Relaxed structures from a DFT study of these cases:
- tetrakis(dimethylamido)hafnium adsorbed on a full inhibitor layer of diethyl sulfide (bound by Et2S → C4H9S* + ½ H2; 2.7 per nm²) on bare Cu(111)
- the reaction Hf(NMe2)4 → Hf(NMe2)3* + NMe2* (Hf(NMe2)4 = tetrakis(dimethylamido)hafnium) at a full inhibitor layer of diethyl sulfide (bound by Et2S → C4H9S* + ½ H2; 2.7 per nm²) on bare Cu(111)
- the reaction Hf(NMe2)4 → C8H23HfN4* + H* (by C-H scission; Hf(NMe2)4 = tetrakis(dimethylamido)hafnium) at a full inhibitor layer of diethyl sulfide (bound by Et2S → C4H9S* + ½ H2; 2.7 per nm²) on bare Cu(111)
- the reaction [C4H9S]* + Hf(NMe2)4 → NMe2* + [C4H9S]Hf(NMe2)3* (Hf(NMe2)4 = tetrakis(dimethylamido)hafnium) at a full inhibitor layer of diethyl sulfide (bound by Et2S → C4H9S* + ½ H2; 2.7 per nm²) on bare Cu(111)
- tetrakis(dimethylamido)hafnium adsorbed on a full inhibitor layer of diethyl sulfide (bound by Et2S → C4H9S* + ½ H2; 2.7 per nm²), less one molecule per cell, on bare Cu(111)
- the reaction Hf(NMe2)4 → Hf(NMe2)3* + NMe2* (Hf(NMe2)4 = tetrakis(dimethylamido)hafnium) at a full inhibitor layer of diethyl sulfide (bound by Et2S → C4H9S* + ½ H2; 2.7 per nm²), less one molecule per cell, on bare Cu(111)
- the reaction Hf(NMe2)4 → C8H23HfN4* + H* (by C-H scission; Hf(NMe2)4 = tetrakis(dimethylamido)hafnium) at a full inhibitor layer of diethyl sulfide (bound by Et2S → C4H9S* + ½ H2; 2.7 per nm²), less one molecule per cell, on bare Cu(111)
- the reaction [C4H9S]* + Hf(NMe2)4 → NMe2* + [C4H9S]Hf(NMe2)3* (Hf(NMe2)4 = tetrakis(dimethylamido)hafnium) at a full inhibitor layer of diethyl sulfide (bound by Et2S → C4H9S* + ½ H2; 2.7 per nm²), less one molecule per cell, on bare Cu(111)

They can include metastable forms and reference structures, such as a clean host or a free molecule. Learned potentials proposed many of the starting structures, and made any amorphous part.

A slab (C20Cu108H51HfN4S3), relaxed in r2SCAN+rVV10 with the first 54 atoms held:
187
Lattice="13.0813 0 0 -6.5407 11.3288 0 0 0 27.5" pbc="T T F"
Cu 2.907 0 6
Cu 7.267 0 6
Cu 11.628 0 6
Cu 0.727 1.259 6
Cu 5.087 1.259 6
Cu 9.448 1.259 6
Cu -1.454 2.518 6
Cu 2.907 2.518 6
Cu 7.267 2.518 6
Cu 0.727 3.776 6
Cu 5.087 3.776 6
Cu 9.448 3.776 6
Cu -1.454 5.035 6
Cu 2.907 5.035 6
Cu 7.267 5.035 6
Cu -3.634 6.294 6
Cu 0.727 6.294 6
Cu 5.087 6.294 6
Cu -1.454 7.553 6
Cu 2.907 7.553 6
Cu 7.267 7.553 6
Cu -3.634 8.811 6
Cu 0.727 8.811 6
Cu 5.087 8.811 6
Cu -5.814 10.07 6
Cu -1.453 10.07 6
Cu 2.907 10.07 6
Cu 1.454 0 8.055
Cu 5.814 0 8.055
Cu 10.174 0 8.055
Cu -0.727 1.259 8.055
Cu 3.634 1.259 8.055
Cu 7.994 1.259 8.055
Cu 1.454 2.518 8.055
Cu 5.814 2.518 8.055
Cu 10.174 2.518 8.055
Cu -0.727 3.776 8.055
Cu 3.634 3.776 8.055
Cu 7.994 3.776 8.055
Cu -2.907 5.035 8.055
Cu 1.454 5.035 8.055
Cu 5.814 5.035 8.055
Cu -0.727 6.294 8.055
Cu 3.634 6.294 8.055
Cu 7.994 6.294 8.055
Cu -2.907 7.553 8.055
Cu 1.454 7.553 8.055
Cu 5.814 7.553 8.055
Cu -5.087 8.811 8.055
Cu -0.727 8.811 8.055
Cu 3.634 8.811 8.055
Cu -2.907 10.07 8.055
Cu 1.454 10.07 8.055
Cu 5.814 10.07 8.055
Cu 2.176 1.243 10.07
Cu 10.893 1.238 10.073
Cu 6.533 1.256 10.11
Cu 0.017 2.525 10.123
Cu 4.346 2.502 10.08
Cu 8.689 2.515 10.134
Cu 2.157 3.75 10.113
Cu 6.555 3.758 10.131
Cu 10.873 3.75 10.088
Cu 0.006 5 10.108
Cu 4.365 5.024 10.06
Cu 8.712 5.021 10.1
Cu -2.182 6.304 10.1
Cu 2.158 6.282 10.101
Cu 6.553 6.284 10.097
Cu -0.019 7.494 10.114
Cu 4.366 7.563 10.101
Cu 8.712 7.556 10.069
Cu -2.17 8.81 10.136
Cu 2.198 8.804 10.077
Cu 6.518 8.823 10.114
Cu 4.352 10.047 10.144
Cu -4.374 10.068 10.095
Cu -0.018 10.051 10.055
Cu -2.2 11.301 10.108
Cu 2.164 11.291 10.122
Cu 6.536 11.323 10.082
Cu -1.513 5.022 12.043
Cu 0.744 8.757 11.989
Cu 11.654 0.014 12.115
Cu 0.733 1.25 12.142
Cu 9.449 1.222 12.085
Cu 5.011 1.263 12.096
Cu 11.628 2.486 12.088
Cu 5.054 3.752 12.09
Cu 2.965 4.995 12.051
Cu -3.637 6.349 12.088
Cu 5.083 6.271 12.073
Cu 2.894 7.503 12.092
Cu 7.292 7.58 12.094
Cu -3.669 8.84 12.12
Cu 0.688 11.278 12.109
Cu 2.854 0.005 12.195
Cu 2.877 2.474 12.161
Cu 9.484 3.758 12.17
Cu 7.233 5.094 12.166
Cu 0.693 6.234 12.203
Cu -1.498 7.555 12.245
Cu -5.809 10.107 12.169
Cu -1.444 10.118 12.185
Cu 2.891 10.081 12.226
Cu 7.184 2.414 12.274
Cu 5.141 8.79 12.258
Cu 0.733 3.724 12.354
N 0.721 5.086 13.846
S 8.203 4.197 14.016
C -0.561 10.164 14.021
H 2.825 5.319 14.117
H -1.361 4.853 14.243
S 3.07 8.901 14.226
H 0.5 10.39 14.177
C 7.257 2.723 14.299
S -0.672 8.347 14.268
C 4.851 8.767 14.256
H -1.306 2.367 14.354
H 4.821 6.634 14.624
H 5.311 0.724 14.698
H 8.853 1.322 14.662
H 4.031 2.464 14.674
H 6.286 3.018 14.703
C 1.884 5.345 14.688
H 6.413 7.361 14.739
H 7.344 9.467 14.701
H 5.25 9.697 14.669
Hf 1.371 0.958 14.826
C -0.404 4.984 14.767
H 10.725 1.049 14.865
H -2.451 10.812 14.884
C 5.357 7.524 14.973
C -1.383 11.008 14.969
H 1.816 6.344 15.145
C 7.974 1.717 15.174
C 11.501 1.744 15.213
H 8.891 6.059 15.281
H 7.322 0.874 15.4
H -0.473 5.887 15.388
H -0.273 4.133 15.451
H 1.955 4.589 15.474
H -2.224 7.135 15.545
C 8.616 5.052 15.608
H -4.538 8.585 15.624
N -0.443 1.025 15.735
C 3.743 2.707 15.703
C -1.755 8.103 15.724
H -2.53 8.862 15.66
C -5.23 9.439 15.673
H 1.406 9.625 15.745
H 3.894 3.791 15.829
C 2.493 9.596 15.843
H 2.861 10.623 15.896
N -4.55 10.689 15.923
N 2.367 2.33 15.954
H 11.053 2.403 15.976
H 9.501 4.564 16.026
H -1.089 10.892 16.023
H 8.305 2.137 16.135
H 6.564 5.502 16.105
H 5.258 7.57 16.064
H 4.438 2.199 16.393
H 7.102 9.214 16.448
C 7.444 5.053 16.566
H 4.915 10.98 16.822
H 7.183 4.039 16.873
H 2.618 7.732 16.939
C 12.271 0.374 16.974
C -1.004 8.137 17.041
H -0.21 7.387 17.059
C 2.906 8.779 17.051
H 3.983 8.822 17.212
H -0.548 9.112 17.216
C -3.87 10.693 17.198
H 3.256 0.275 17.318
C 1.953 2.761 17.276
H -3.191 9.837 17.301
H 2.046 3.853 17.39
H 6.575 11.175 17.412
H 0.916 2.486 17.465
H 7.691 5.625 17.464
H 11.909 1.109 17.71
H -1.686 7.931 17.872
H 2.42 9.174 17.947
H -4.578 10.628 18.041
H 2.581 2.31 18.061

A slab (C12Cu108H27S3), relaxed in r2SCAN+rVV10 with the first 54 atoms held:
150
Lattice="13.0813 0 0 -6.5407 11.3288 0 0 0 25" pbc="T T F"
Cu 2.907 0 6
Cu 7.267 0 6
Cu 11.628 0 6
Cu 0.727 1.259 6
Cu 5.087 1.259 6
Cu 9.448 1.259 6
Cu -1.454 2.518 6
Cu 2.907 2.518 6
Cu 7.267 2.518 6
Cu 0.727 3.776 6
Cu 5.087 3.776 6
Cu 9.448 3.776 6
Cu -1.454 5.035 6
Cu 2.907 5.035 6
Cu 7.267 5.035 6
Cu -3.634 6.294 6
Cu 0.727 6.294 6
Cu 5.087 6.294 6
Cu -1.454 7.553 6
Cu 2.907 7.553 6
Cu 7.267 7.553 6
Cu -3.634 8.811 6
Cu 0.727 8.811 6
Cu 5.087 8.811 6
Cu -5.814 10.07 6
Cu -1.453 10.07 6
Cu 2.907 10.07 6
Cu 1.454 0 8.056
Cu 5.814 0 8.056
Cu 10.174 0 8.056
Cu -0.727 1.259 8.056
Cu 3.634 1.259 8.056
Cu 7.994 1.259 8.056
Cu 1.454 2.518 8.056
Cu 5.814 2.518 8.056
Cu 10.174 2.518 8.056
Cu -0.727 3.776 8.056
Cu 3.634 3.776 8.056
Cu 7.994 3.776 8.056
Cu -2.907 5.035 8.056
Cu 1.454 5.035 8.056
Cu 5.814 5.035 8.056
Cu -0.727 6.294 8.056
Cu 3.634 6.294 8.056
Cu 7.994 6.294 8.056
Cu -2.907 7.553 8.056
Cu 1.454 7.553 8.056
Cu 5.814 7.553 8.056
Cu -5.087 8.811 8.056
Cu -0.727 8.811 8.056
Cu 3.634 8.811 8.056
Cu -2.907 10.07 8.056
Cu 1.454 10.07 8.056
Cu 5.814 10.07 8.056
Cu 10.886 1.247 10.085
Cu 2.172 1.251 10.084
Cu 6.533 1.255 10.106
Cu -0.008 2.506 10.088
Cu 4.354 2.501 10.085
Cu 8.688 2.514 10.142
Cu 2.171 3.766 10.087
Cu 6.544 3.758 10.134
Cu 10.869 3.755 10.109
Cu -0.006 5.013 10.075
Cu 4.353 5.023 10.084
Cu 8.709 5.01 10.102
Cu -2.173 6.287 10.104
Cu 2.188 6.294 10.099
Cu 6.539 6.277 10.103
Cu -0.005 7.535 10.095
Cu 8.716 7.54 10.073
Cu 4.359 7.571 10.122
Cu -2.165 8.803 10.139
Cu 2.172 8.801 10.132
Cu 6.522 8.81 10.086
Cu -0.028 10.045 10.126
Cu 4.347 10.049 10.134
Cu -4.362 10.059 10.085
Cu -2.177 11.299 10.114
Cu 2.176 11.294 10.118
Cu 6.531 11.319 10.086
Cu 2.858 0.015 12.117
Cu 11.642 0.022 12.111
Cu 9.465 1.226 12.108
Cu 0.719 1.26 12.135
Cu 5.024 1.271 12.119
Cu 2.876 2.508 12.13
Cu 11.638 2.489 12.136
Cu 0.721 3.743 12.138
Cu 5.029 3.767 12.11
Cu -1.43 4.988 12.113
Cu 2.894 4.998 12.144
Cu 0.741 6.209 12.088
Cu -3.627 6.313 12.085
Cu 5.058 6.264 12.099
Cu 7.29 7.557 12.093
Cu -3.676 8.806 12.096
Cu 0.713 8.771 12.134
Cu -5.804 10.091 12.112
Cu 0.709 11.297 12.097
Cu 7.189 2.423 12.248
Cu 9.509 3.766 12.199
Cu 7.22 5.093 12.166
Cu -1.477 7.468 12.179
Cu 2.893 7.485 12.164
Cu 5.181 8.801 12.213
Cu 2.885 10.065 12.236
Cu -1.524 10.151 12.291
S 8.18 4.202 14.007
S -0.587 8.304 14.084
S 3.297 8.936 14.218
C 5.086 8.982 14.216
C 7.257 2.71 14.263
C -1.508 9.826 14.303
H -3.472 8.918 14.526
H 5.4 9.982 14.532
H 8.973 1.472 14.678
H 6.272 2.965 14.662
H 5.364 6.902 14.732
H 6.822 7.883 14.838
H -0.859 10.538 14.819
C 5.744 7.883 15.033
C -2.832 9.659 15.022
H -3.377 10.606 15.013
H 7.422 0.732 15.068
C 7.979 1.672 15.092
H -0.41 6.21 15.142
H 8.936 6.047 15.255
C -0.813 7.156 15.512
C 8.634 5.05 15.588
H -1.892 7.039 15.634
H 1.599 9.782 15.612
H 2.982 10.884 15.57
C 2.687 9.843 15.701
H 9.509 4.536 15.991
H 8.101 1.962 16.145
H 6.601 5.558 16.109
H 5.597 7.99 16.114
H -2.713 9.349 16.07
C 7.474 5.085 16.558
H 0.952 7.642 16.644
C -0.129 7.639 16.771
H 7.19 4.08 16.871
H -0.447 8.652 17.033
C 3.199 9.278 17.011
H 3.043 8.201 17.078
H 4.265 9.473 17.129
H 7.748 5.65 17.452
H -0.371 6.983 17.611
H 2.679 9.753 17.847

A slab (C20Cu108H51HfN4S3), relaxed in r2SCAN+rVV10 with the first 54 atoms held:
187
Lattice="13.0813 0 0 -6.5407 11.3288 0 0 0 27.5" pbc="T T F"
Cu 2.907 0 6
Cu 7.267 0 6
Cu 11.628 0 6
Cu 0.727 1.259 6
Cu 5.087 1.259 6
Cu 9.448 1.259 6
Cu -1.454 2.518 6
Cu 2.907 2.518 6
Cu 7.267 2.518 6
Cu 0.727 3.776 6
Cu 5.087 3.776 6
Cu 9.448 3.776 6
Cu -1.454 5.035 6
Cu 2.907 5.035 6
Cu 7.267 5.035 6
Cu -3.634 6.294 6
Cu 0.727 6.294 6
Cu 5.087 6.294 6
Cu -1.454 7.553 6
Cu 2.907 7.553 6
Cu 7.267 7.553 6
Cu -3.634 8.811 6
Cu 0.727 8.811 6
Cu 5.087 8.811 6
Cu -5.814 10.07 6
Cu -1.453 10.07 6
Cu 2.907 10.07 6
Cu 1.454 0 8.055
Cu 5.814 0 8.055
Cu 10.174 0 8.055
Cu -0.727 1.259 8.055
Cu 3.634 1.259 8.055
Cu 7.994 1.259 8.055
Cu 1.454 2.518 8.055
Cu 5.814 2.518 8.055
Cu 10.174 2.518 8.055
Cu -0.727 3.776 8.055
Cu 3.634 3.776 8.055
Cu 7.994 3.776 8.055
Cu -2.907 5.035 8.055
Cu 1.454 5.035 8.055
Cu 5.814 5.035 8.055
Cu -0.727 6.294 8.055
Cu 3.634 6.294 8.055
Cu 7.994 6.294 8.055
Cu -2.907 7.553 8.055
Cu 1.454 7.553 8.055
Cu 5.814 7.553 8.055
Cu -5.087 8.811 8.055
Cu -0.727 8.811 8.055
Cu 3.634 8.811 8.055
Cu -2.907 10.07 8.055
Cu 1.454 10.07 8.055
Cu 5.814 10.07 8.055
Cu 2.191 1.231 10.117
Cu 10.906 1.249 10.078
Cu 6.53 1.25 10.061
Cu -0.005 2.507 10.084
Cu 4.344 2.502 10.078
Cu 8.728 2.526 10.115
Cu 2.165 3.758 10.085
Cu 6.529 3.778 10.105
Cu 10.874 3.758 10.117
Cu -0.009 5.022 10.081
Cu 4.34 5.021 10.075
Cu 8.7 4.997 10.134
Cu -2.19 6.267 10.065
Cu 2.174 6.277 10.075
Cu 6.537 6.263 10.091
Cu -4.361 7.552 10.088
Cu 0.009 7.56 10.105
Cu 4.356 7.563 10.096
Cu -2.193 8.817 10.129
Cu 2.149 8.817 10.147
Cu 6.52 8.815 10.126
Cu 4.357 10.039 10.129
Cu -0.013 10.055 10.114
Cu 2.196 11.312 10.084
Cu 6.553 11.298 10.116
Cu -4.36 10.07 10.16
Cu -2.188 11.296 10.152
Cu 7.305 0.069 12.042
Cu 7.247 7.501 12.048
Cu 11.625 0.015 12.108
Cu 0.712 1.271 12.111
Cu 5.109 1.304 12.1
Cu 9.475 1.254 12.11
Cu -1.428 2.493 12.133
Cu 7.257 2.515 12.084
Cu 2.9 2.555 12.129
Cu 0.725 3.764 12.133
Cu 5.044 3.768 12.121
Cu -1.421 5.006 12.116
Cu 2.881 5.021 12.132
Cu 0.725 6.258 12.116
Cu 5.033 6.254 12.063
Cu 9.462 6.264 12.082
Cu -1.469 7.46 12.053
Cu 2.848 7.514 12.093
Cu 7.209 5.008 12.226
Cu -3.631 8.739 12.181
Cu -1.427 10.068 12.223
Cu 2.891 10.081 12.18
Cu 7.223 10.063 12.207
Cu 2.96 0.094 12.272
Cu 9.514 3.761 12.298
Cu 0.72 8.801 12.291
Cu 5.045 8.765 12.262
N -0.382 9.484 13.858
S -4.532 9.665 14.118
H 0.646 11.317 14.141
H -1.453 7.671 14.171
C 9.283 3.911 14.298
C 4.947 8.634 14.265
C -3.688 11.222 14.294
S 7.867 5.017 14.419
H 8.916 2.915 14.545
H 4.274 6.58 14.534
H 6.009 6.813 14.492
H 6.436 2.388 14.62
H 11.318 0.059 14.667
H 1.091 1.091 14.715
C -0.993 8.497 14.733
H 5.73 9.286 14.659
C 0.129 10.533 14.712
H -2.691 11.03 14.698
S 3.418 9.492 14.837
C 5.076 7.249 14.863
H -2.3 5.326 14.974
H 2.462 5.252 14.982
C 2.099 0.923 15.113
H 9.024 0.918 15.089
H 2.622 1.884 15.067
H -1.804 3.644 15.06
C 10.428 4.318 15.212
H 1.407 6.633 15.182
H 5.703 4.722 15.274
H -1.78 8.954 15.346
H -0.67 11.023 15.295
H -0.253 8.057 15.42
H 0.86 10.138 15.446
H 7.431 8.121 15.526
C 4.182 11.015 15.514
C 6.568 2.786 15.634
C 6.649 4.297 15.615
C 1.858 5.787 15.729
C -5.083 9.019 15.773
C 9.694 0.709 15.926
H 1.035 5.127 16.039
H 5.118 7.209 15.964
H 7.457 2.335 16.075
H 2.006 0.64 16.173
H 10.191 1.64 16.203
H 5.701 2.472 16.224
H 7.313 9.772 16.17
H 10.151 4.296 16.277
H 4.852 10.732 16.328
H -3.372 7.866 16.393
H 6.875 4.703 16.605
C -3.967 8.71 16.745
H 9.098 0.374 16.779
H 4.027 4.648 16.823
N 2.661 6.246 16.856
H -3.306 9.569 16.884
Hf 2.547 8.22 17.025
H 5.473 8.628 17.328
C 3.366 5.179 17.521
H -1.22 7.724 17.593
H -0.587 10.137 17.588
H -4.385 8.449 17.722
N 0.73 8.497 17.836
H 2.668 4.438 17.936
H 0.044 6.518 17.898
H 1.088 10.575 17.936
C -0.294 7.523 18.15
C 0.303 9.845 18.161
H 3.972 5.577 18.338
C 5.186 8.855 18.358
N 3.745 8.801 18.535
H 5.577 9.856 18.593
H 5.701 8.137 19.013
H -0.543 7.545 19.221
H 0.064 9.938 19.23
C 3.372 9.165 19.889
H 2.293 9.094 20.021
H 3.687 10.192 20.124
H 3.851 8.502 20.622

A slab (C20Cu108H51HfN4S3), relaxed in r2SCAN+rVV10 with the first 54 atoms held:
187
Lattice="13.0813 0 0 -6.5407 11.3288 0 0 0 27.5" pbc="T T F"
Cu 2.907 0 6
Cu 7.267 0 6
Cu 11.628 0 6
Cu 0.727 1.259 6
Cu 5.087 1.259 6
Cu 9.448 1.259 6
Cu -1.454 2.518 6
Cu 2.907 2.518 6
Cu 7.267 2.518 6
Cu 0.727 3.776 6
Cu 5.087 3.776 6
Cu 9.448 3.776 6
Cu -1.454 5.035 6
Cu 2.907 5.035 6
Cu 7.267 5.035 6
Cu -3.634 6.294 6
Cu 0.727 6.294 6
Cu 5.087 6.294 6
Cu -1.454 7.553 6
Cu 2.907 7.553 6
Cu 7.267 7.553 6
Cu -3.634 8.811 6
Cu 0.727 8.811 6
Cu 5.087 8.811 6
Cu -5.814 10.07 6
Cu -1.453 10.07 6
Cu 2.907 10.07 6
Cu 1.454 0 8.055
Cu 5.814 0 8.055
Cu 10.174 0 8.055
Cu -0.727 1.259 8.055
Cu 3.634 1.259 8.055
Cu 7.994 1.259 8.055
Cu 1.454 2.518 8.055
Cu 5.814 2.518 8.055
Cu 10.174 2.518 8.055
Cu -0.727 3.776 8.055
Cu 3.634 3.776 8.055
Cu 7.994 3.776 8.055
Cu -2.907 5.035 8.055
Cu 1.454 5.035 8.055
Cu 5.814 5.035 8.055
Cu -0.727 6.294 8.055
Cu 3.634 6.294 8.055
Cu 7.994 6.294 8.055
Cu -2.907 7.553 8.055
Cu 1.454 7.553 8.055
Cu 5.814 7.553 8.055
Cu -5.087 8.811 8.055
Cu -0.727 8.811 8.055
Cu 3.634 8.811 8.055
Cu -2.907 10.07 8.055
Cu 1.454 10.07 8.055
Cu 5.814 10.07 8.055
Cu 2.194 1.231 10.112
Cu 6.529 1.248 10.059
Cu 10.905 1.25 10.071
Cu 0 2.51 10.078
Cu 4.346 2.503 10.075
Cu 8.724 2.522 10.096
Cu 2.167 3.762 10.082
Cu 6.531 3.781 10.105
Cu 10.874 3.76 10.112
Cu -0.01 5.024 10.077
Cu 4.343 5.026 10.075
Cu 8.701 4.996 10.144
Cu -2.194 6.271 10.068
Cu 2.174 6.28 10.075
Cu 6.539 6.26 10.099
Cu -4.36 7.553 10.09
Cu 0.002 7.558 10.107
Cu 4.359 7.567 10.105
Cu -2.197 8.818 10.141
Cu 2.143 8.807 10.135
Cu 6.523 8.809 10.113
Cu -0.016 10.049 10.115
Cu 4.362 10.039 10.111
Cu -4.358 10.07 10.143
Cu 2.189 11.314 10.069
Cu 6.552 11.306 10.097
Cu -2.185 11.291 10.151
Cu 7.306 0.062 12.04
Cu 11.627 0.015 12.092
Cu 9.475 1.242 12.089
Cu 0.718 1.268 12.109
Cu 5.106 1.299 12.092
Cu -1.42 2.493 12.119
Cu 7.251 2.51 12.07
Cu 2.898 2.557 12.118
Cu 0.725 3.767 12.126
Cu 5.045 3.773 12.116
Cu -1.43 5.01 12.111
Cu 2.884 5.027 12.129
Cu 0.722 6.262 12.11
Cu 5.035 6.264 12.079
Cu 9.455 6.264 12.096
Cu -1.48 7.468 12.062
Cu 2.86 7.523 12.098
Cu 7.242 7.505 12.051
Cu 2.893 10.073 12.122
Cu -3.656 8.756 12.195
Cu -1.406 10.067 12.246
Cu 7.224 10.076 12.151
Cu 2.955 0.085 12.258
Cu 9.504 3.725 12.272
Cu 7.211 5.01 12.258
Cu 0.727 8.798 12.304
Cu 5.056 8.793 12.278
N -0.348 9.478 13.89
H -1.461 7.696 14.221
S -4.486 9.652 14.154
H 0.766 11.268 14.181
C 9.23 3.614 14.261
C 5.115 8.824 14.281
C -3.546 11.164 14.276
H 10.73 0.411 14.472
H 8.751 2.649 14.461
S 7.959 4.877 14.455
H 6.22 6.995 14.542
H 5.902 9.505 14.612
H -2.524 10.928 14.579
H 5.371 3.188 14.706
H 4.5 6.771 14.733
H 1.341 1.133 14.808
C -0.952 8.496 14.776
C 0.215 10.506 14.753
H 2.929 1.867 14.948
H 2.399 5.475 14.86
C 5.318 7.47 14.942
H 11.171 3.059 14.999
H -2.185 4.794 14.993
S 3.567 9.53 14.971
C 2.373 0.938 15.116
H 6.75 2.205 15.184
C 10.417 3.83 15.187
H 1.729 7.067 15.17
H -0.57 11.028 15.329
H -0.201 8.021 15.425
H -1.695 8.971 15.436
C 3.982 11.246 15.434
C 6.094 3.015 15.51
H -3.528 7.862 15.48
H 0.918 10.067 15.481
C 1.904 6.081 15.634
H 7.805 7.963 15.637
C -4.356 8.548 15.656
H 9.584 0.333 15.81
C 6.874 4.276 15.821
H 0.917 5.641 15.834
H 6.203 5.112 16.035
H 5.47 7.547 16.039
H 6.069 11.057 15.964
H 2.38 0.731 16.194
H 10.14 3.791 16.252
C 11.677 0.091 16.399
H 5.551 2.67 16.396
H 11.81 1.155 16.609
H 3.638 4.31 16.647
H 7.536 4.146 16.682
N 2.714 6.193 16.84
C -4.198 9.322 16.947
H -3.318 9.967 16.914
H -5.069 9.95 17.147
Hf 3.207 8.095 17.158
H 4.974 10.895 17.345
C 3.083 4.907 17.384
H 2.192 4.329 17.666
H -0.511 9.037 17.663
H 0.967 11.002 17.656
H -4.072 8.629 17.785
H 5.608 6.493 17.868
H 0.193 7.428 17.913
N 1.582 8.995 17.912
H 2.687 10.792 18.001
C 0.262 8.476 18.205
C 1.688 10.406 18.234
H 3.703 5.029 18.275
H 6.705 7.745 18.468
C 5.727 7.269 18.629
N 4.644 8.239 18.576
H 0.04 8.553 19.279
H 1.503 10.593 19.302
H 5.756 6.767 19.606
H 5.683 9.755 19.62
C 4.748 9.178 19.674
H 3.915 9.882 19.668
H 4.739 8.658 20.642

A slab (C12Cu108H27S3), relaxed in r2SCAN+rVV10 with the first 54 atoms held:
150
Lattice="13.0813 0 0 -6.5407 11.3288 0 0 0 25" pbc="T T F"
Cu 2.907 0 6
Cu 7.267 0 6
Cu 11.628 0 6
Cu 0.727 1.259 6
Cu 5.087 1.259 6
Cu 9.448 1.259 6
Cu -1.454 2.518 6
Cu 2.907 2.518 6
Cu 7.267 2.518 6
Cu 0.727 3.776 6
Cu 5.087 3.776 6
Cu 9.448 3.776 6
Cu -1.454 5.035 6
Cu 2.907 5.035 6
Cu 7.267 5.035 6
Cu -3.634 6.294 6
Cu 0.727 6.294 6
Cu 5.087 6.294 6
Cu -1.454 7.553 6
Cu 2.907 7.553 6
Cu 7.267 7.553 6
Cu -3.634 8.811 6
Cu 0.727 8.811 6
Cu 5.087 8.811 6
Cu -5.814 10.07 6
Cu -1.453 10.07 6
Cu 2.907 10.07 6
Cu 1.454 0 8.056
Cu 5.814 0 8.056
Cu 10.174 0 8.056
Cu -0.727 1.259 8.056
Cu 3.634 1.259 8.056
Cu 7.994 1.259 8.056
Cu 1.454 2.518 8.056
Cu 5.814 2.518 8.056
Cu 10.174 2.518 8.056
Cu -0.727 3.776 8.056
Cu 3.634 3.776 8.056
Cu 7.994 3.776 8.056
Cu -2.907 5.035 8.056
Cu 1.454 5.035 8.056
Cu 5.814 5.035 8.056
Cu -0.727 6.294 8.056
Cu 3.634 6.294 8.056
Cu 7.994 6.294 8.056
Cu -2.907 7.553 8.056
Cu 1.454 7.553 8.056
Cu 5.814 7.553 8.056
Cu -5.087 8.811 8.056
Cu -0.727 8.811 8.056
Cu 3.634 8.811 8.056
Cu -2.907 10.07 8.056
Cu 1.454 10.07 8.056
Cu 5.814 10.07 8.056
Cu 2.184 1.229 10.115
Cu 6.535 1.24 10.079
Cu 10.89 1.252 10.083
Cu -0.006 2.511 10.085
Cu 4.352 2.499 10.088
Cu 8.717 2.523 10.101
Cu 2.171 3.758 10.089
Cu 6.538 3.777 10.118
Cu 10.873 3.765 10.116
Cu -0.008 5.02 10.088
Cu 4.347 5.025 10.088
Cu 8.704 5.004 10.147
Cu -2.19 6.276 10.089
Cu 2.172 6.279 10.086
Cu 6.539 6.26 10.11
Cu -0.002 7.537 10.084
Cu 8.717 7.55 10.105
Cu 4.367 7.561 10.117
Cu -2.204 8.795 10.114
Cu 2.184 8.813 10.12
Cu 6.521 8.801 10.095
Cu 4.349 10.042 10.137
Cu -4.353 10.06 10.14
Cu -0.005 10.055 10.083
Cu -2.204 11.312 10.106
Cu 2.186 11.301 10.116
Cu 6.541 11.315 10.079
Cu 11.634 0.036 12.087
Cu 9.443 1.247 12.101
Cu 0.714 1.264 12.119
Cu 5.083 1.256 12.115
Cu -1.432 2.503 12.124
Cu 2.893 2.532 12.125
Cu 7.237 2.471 12.091
Cu 0.721 3.766 12.131
Cu 5.049 3.756 12.124
Cu -1.434 5.027 12.124
Cu 2.883 5.015 12.137
Cu -3.605 6.276 12.107
Cu 0.718 6.272 12.135
Cu 5.04 6.258 12.112
Cu -1.44 7.522 12.126
Cu 2.874 7.506 12.106
Cu 7.249 7.525 12.075
Cu 0.698 8.784 12.12
Cu -1.427 10.049 12.095
Cu 7.228 10.079 12.096
Cu 0.705 11.317 12.121
Cu -3.643 8.763 12.212
Cu 2.873 10.071 12.245
Cu 2.918 0.042 12.273
Cu 9.487 3.725 12.27
Cu 7.21 5.018 12.251
Cu 5.114 8.778 12.265
C 5.085 9.107 14.243
C 9.181 3.69 14.254
C -3.418 11.075 14.251
S 8.005 5.053 14.401
S -4.019 9.371 14.368
S 3.364 9.655 14.44
H 8.626 2.775 14.491
H 5.706 9.974 14.492
H -2.353 11.04 14.507
H 10.704 0.562 14.709
H 5.192 3.81 14.68
H 1.303 0.73 14.913
H -2.147 4.769 14.941
H 4.804 7.059 14.907
H 2.751 1.72 15.016
H 11.068 3.02 15.042
H 6.471 7.645 14.964
H -1.834 8.607 14.958
H 6.393 2.58 15.077
C 5.427 7.927 15.138
C 2.368 0.705 15.16
C 10.377 3.858 15.176
H 9.049 0.349 15.283
C 3.516 11.251 15.319
H -3.104 7.442 15.35
C -2.814 8.494 15.432
C 5.897 3.48 15.451
C 6.886 4.576 15.784
H 6.381 5.498 16.074
H 2.466 0.445 16.222
H 10.09 3.894 16.236
H 5.311 8.161 16.205
H 5.322 3.206 16.34
H 7.558 4.289 16.597
H 5.03 10.654 16.742
C 4.034 11.1 16.735
C -2.825 8.991 16.863
H -2.528 10.039 16.918
H 10.648 0.752 17.21
H -3.816 8.893 17.31
H 3.373 10.473 17.335
H -2.117 8.413 17.462
